Relaxed surfaces of PbSiF6 (P42/mcm)

Miller indices refer to the conventional cell with roughly a = 4.8 Å, c = 9.1 Å. A slab's termination, or an adsorbate's site, needn't be the most stable one. Unless it was free, the lattice is the bulk crystal's, which may come from another functional.

A (102) slab (48 F, 8 Pb and 8 Si atoms), relaxed in r2SCAN+rVV10 with the first 24 atoms held:
64
Lattice="4.7382 0 0 0 13.1203 0 0 0 27.1383" pbc="T T F"
F 0.842 4.559 11.651
F 3.896 11.119 11.651
Pb 2.369 2.711 11.931
Si 0 5.991 11.931
Pb 2.369 9.271 11.931
Si 0 12.552 11.931
F 0.842 0.864 12.21
F 3.896 7.424 12.21
F 3.53 5.119 12.766
F 1.208 11.679 12.766
F 0.842 6.208 13.374
F 3.896 12.768 13.374
F 3.896 2.352 13.764
F 0.842 8.913 13.764
F 1.208 3.442 14.372
F 3.53 10.002 14.372
F 0.842 1.136 14.928
F 3.896 7.696 14.928
Si 0 2.569 15.208
Pb 2.369 5.849 15.208
Si 0 9.129 15.208
Pb 2.369 12.409 15.208
F 3.896 4.002 15.487
F 0.842 10.562 15.487
F 1.509 2.111 7.526
F 3.229 8.672 7.526
F 4.171 3.424 7.638
F 0.568 9.984 7.638
F 4.384 1.087 8.474
F 0.354 7.647 8.474
Si 0.422 2.669 8.666
Pb 2.367 6.432 8.745
Si 4.316 9.229 8.666
Pb 2.371 12.992 8.745
F 1.329 4.051 9.004
F 3.409 10.611 9.004
F 1.511 1.797 9.825
F 3.227 8.357 9.825
F 4.165 2.915 10.003
F 0.573 9.475 10.003
F 3.893 5.743 10.481
F 0.846 12.303 10.481
F 3.523 0.287 11.071
F 1.215 6.847 11.071
F 3.523 1.714 16.068
F 1.215 8.274 16.068
F 0.846 2.818 16.657
F 3.893 9.378 16.657
F 0.573 5.645 17.135
F 4.165 12.206 17.135
F 1.511 0.204 17.313
F 3.227 6.764 17.313
F 3.409 4.509 18.135
F 1.329 11.07 18.135
Pb 2.371 2.129 18.394
Pb 2.367 8.689 18.394
Si 4.316 5.891 18.472
Si 0.422 12.451 18.472
F 4.384 0.913 18.664
F 0.354 7.473 18.664
F 0.568 5.136 19.501
F 4.171 11.696 19.501
F 3.229 6.449 19.612
F 1.509 13.009 19.612

A (112) slab (48 F, 8 Pb and 8 Si atoms), relaxed in r2SCAN+rVV10:
64
Lattice="6.7008 0 0 0 11.2801 0 0 0 25.838" pbc="T T F"
F 0 11.021 7.1
F 3.35 4.805 7.234
Pb 0 3.774 8.017
F 0 1.597 8.642
F 2.19 3.307 8.701
F 4.511 3.307 8.701
Si 0 11.102 8.71
F 1.698 11.18 8.79
F 5.003 11.18 8.79
Si 3.35 4.646 8.858
F 0 9.383 8.871
F 2.075 5.706 9.058
F 4.626 5.706 9.058
F 3.35 8.529 9.856
Pb 3.35 1.256 10.025
F 0 4.137 10.271
Pb 0 7.528 10.323
F 0 11.172 10.41
F 3.35 4.293 10.518
F 1.189 2.188 11.096
F 5.512 2.188 11.096
F 3.35 10.471 11.265
F 1.601 8.826 11.5
Si 3.35 8.794 11.461
F 5.1 8.826 11.5
Si 0 3.177 11.722
F 3.35 7.127 11.753
F 1.164 4.227 12.345
F 5.537 4.227 12.345
F 3.35 2.364 12.677
F 0 6.871 12.697
Pb 0 11.018 12.878
Pb 3.35 4.91 12.96
F 3.35 9.057 13.141
F 0 2.284 13.161
F 2.187 0.421 13.493
F 4.514 0.421 13.493
Si 3.35 1.471 14.116
F 0 8.801 14.085
F 1.749 7.102 14.338
F 4.951 7.102 14.338
Si 0 7.134 14.377
F 0 5.457 14.573
F 2.161 2.46 14.742
F 4.539 2.46 14.742
F 0 0.355 15.32
F 3.35 4.756 15.428
Pb 3.35 8.4 15.515
F 3.35 0.511 15.567
Pb 0 3.392 15.813
F 0 7.399 15.982
F 1.276 10.222 16.78
F 5.425 10.222 16.78
Si 0 0.002 16.98
F 1.653 4.748 17.048
F 5.048 4.748 17.048
F 3.35 6.545 16.967
F 1.161 1.341 17.137
F 5.54 1.341 17.137
Si 3.35 4.826 17.128
F 3.35 3.05 17.196
Pb 3.35 0.874 17.821
F 0 11.123 18.604
F 3.35 4.907 18.738

A (103) slab (96 F, 16 Pb and 16 Si atoms), relaxed in r2SCAN+rVV10 with the first 50 atoms held:
128
Lattice="9.4764 0 0 0 16.8639 0 0 0 24.6433" pbc="T T F"
Si 0 8.876 10.41
Si 4.738 8.876 10.41
F 0.842 2.373 10.593
F 5.58 2.373 10.593
F 0.842 10.228 10.962
F 5.58 10.228 10.962
Pb 2.369 12.094 11.047
Pb 7.107 12.094 11.047
F 1.208 16.33 11.034
F 5.946 16.33 11.034
F 1.208 7.858 11.06
F 5.946 7.858 11.06
F 0.842 13.96 11.132
F 5.58 13.96 11.132
F 0.842 4.95 11.501
F 5.58 4.95 11.501
Si 0 15.311 11.684
Si 4.738 15.311 11.684
F 3.896 8.809 11.868
F 8.634 8.809 11.868
F 3.896 16.663 12.237
F 8.634 16.663 12.237
Pb 2.369 1.665 12.322
Pb 7.107 1.665 12.322
F 3.53 5.901 12.309
F 8.268 5.901 12.309
F 3.53 14.293 12.334
F 8.268 14.293 12.334
F 3.896 3.531 12.407
F 8.634 3.531 12.407
F 3.896 11.386 12.776
F 8.634 11.386 12.776
Si 0 4.883 12.959
Si 4.738 4.883 12.959
F 0.842 15.244 13.143
F 5.58 15.244 13.143
F 0.842 6.234 13.511
F 5.58 6.234 13.511
F 1.208 3.864 13.609
F 5.946 3.864 13.609
Pb 2.369 8.1 13.596
Pb 7.107 8.1 13.596
F 1.208 12.336 13.584
F 5.946 12.336 13.584
F 0.842 9.966 13.682
F 5.58 9.966 13.682
F 0.842 0.957 14.05
F 5.58 0.957 14.05
Si 0 11.318 14.234
Si 4.738 11.318 14.234
F 5.215 12.548 6.59
F 0.441 12.639 6.635
F 4.21 14.525 7.397
F 8.927 14.636 7.43
F 7.013 6.859 7.657
F 8.458 1.944 7.819
F 3.69 2.159 7.828
Pb 7.585 8.94 7.765
Si 5.085 13.227 8.017
Si 0.339 13.342 8.051
F 0.999 3.231 8.381
F 5.774 3.333 8.401
Pb 2.927 16.581 8.436
F 6.22 14.292 8.501
F 1.495 14.417 8.463
Pb 7.526 16.506 8.485
F 0.801 0.808 8.72
F 5.422 0.896 8.701
F 6.001 11.999 8.732
F 1.226 12.143 8.811
F 0.024 5.762 8.883
F 0.681 8.879 8.907
F 5.644 8.989 8.92
F 3.857 12.848 8.991
F 8.542 12.919 8.962
Si 9.433 2.251 9.156
Si 4.661 2.411 9.171
Pb 7.253 5.521 9.605
F 8.413 3.464 9.679
F 3.756 3.715 9.67
Pb 2.092 5.679 9.686
F 3.947 7.543 9.782
F 8.371 7.728 9.835
F 3.579 9.923 9.799
F 8.268 10.052 9.821
F 8.333 1.171 10.05
F 3.502 1.359 10.041
F 8.626 15.334 10.198
F 3.894 15.354 10.201
F 8.632 4.84 14.442
F 3.887 4.86 14.445
F 8.241 1.971 14.603
F 3.595 2.159 14.594
F 3.53 10.142 14.822
F 8.317 10.271 14.844
F 3.633 12.466 14.808
F 8.685 12.651 14.862
Pb 6.83 14.515 14.957
Pb 2.515 14.673 15.038
F 8.494 16.479 14.973
F 3.675 16.731 14.964
Si 9.399 0.919 15.472
Si 4.695 1.079 15.487
F 3.804 7.275 15.682
F 8.596 7.346 15.652
F 0.906 11.205 15.723
F 5.419 11.315 15.736
F 5.964 8.051 15.832
F 4.762 14.432 15.761
F 0.683 2.435 15.943
F 5.539 2.522 15.923
F 1.262 8.195 15.911
F 1.482 5.902 16.143
Pb 7.665 3.613 16.208
Pb 2.788 3.688 16.158
F 6.234 5.777 16.18
F 1.036 16.862 16.242
F 5.737 0.099 16.263
Si 5.077 6.852 16.592
Si 0.347 6.968 16.626
F 8.428 1.171 16.815
F 3.72 1.386 16.824
Pb 2.847 11.254 16.878
F 2.275 13.335 16.986
F 4.189 5.558 17.213
F 8.949 5.669 17.246
F 5.179 7.555 18.009
F 0.477 7.647 18.053

A (001) slab (48 F, 8 Pb and 8 Si atoms), relaxed in r2SCAN+rVV10 with the first 34 atoms held:
64
Lattice="6.7008 0 0 0 6.7008 0 0 0 32.5682" pbc="T T F"
Pb 3.35 0 11.747
Pb 0 3.35 11.747
F 1.191 0 12.823
F 5.51 0 12.823
F 2.16 3.35 12.823
F 4.541 3.35 12.823
Si 0 0 14.016
F 3.35 1.642 14.016
F 0 1.708 14.016
Si 3.35 3.35 14.016
F 0 4.992 14.016
F 3.35 5.059 14.016
F 1.191 0 15.208
F 5.51 0 15.208
F 2.16 3.35 15.208
F 4.541 3.35 15.208
Pb 3.35 0 16.284
Pb 0 3.35 16.284
F 0 1.191 17.36
F 3.35 2.16 17.36
F 3.35 4.541 17.36
F 0 5.51 17.36
Si 0 0 18.553
F 1.708 0 18.553
F 4.992 0 18.553
F 1.642 3.35 18.553
Si 3.35 3.35 18.553
F 5.059 3.35 18.553
F 0 1.191 19.745
F 3.35 2.16 19.745
F 3.35 4.541 19.745
F 0 5.51 19.745
Pb 3.35 0 20.821
Pb 0 3.35 20.821
Pb 4.316 0 7.705
F 6.513 1.151 8.237
F 6.512 5.549 8.238
F 3.638 2.166 8.28
F 3.64 4.534 8.28
F 1.887 -0.001 8.982
Si 0.264 0 9.379
F 1.832 3.351 9.36
Si 3.468 3.35 9.507
F 5.144 3.349 9.735
F 5.147 0.001 9.825
F 0.461 1.182 10.544
F 0.46 5.519 10.544
F 3.366 2.126 10.681
F 3.367 4.575 10.681
F 2.126 3.366 21.887
F 4.575 3.367 21.888
F 1.182 0.461 22.024
F 5.519 0.46 22.024
F 0.001 5.147 22.743
F 3.349 5.144 22.834
Si 3.35 3.468 23.061
Si 0 0.264 23.189
F 3.351 1.832 23.208
F -0.001 1.887 23.587
F 2.166 3.638 24.288
F 4.534 3.64 24.288
F 1.151 6.513 24.331
F 5.549 6.512 24.33
Pb 0 4.316 24.863
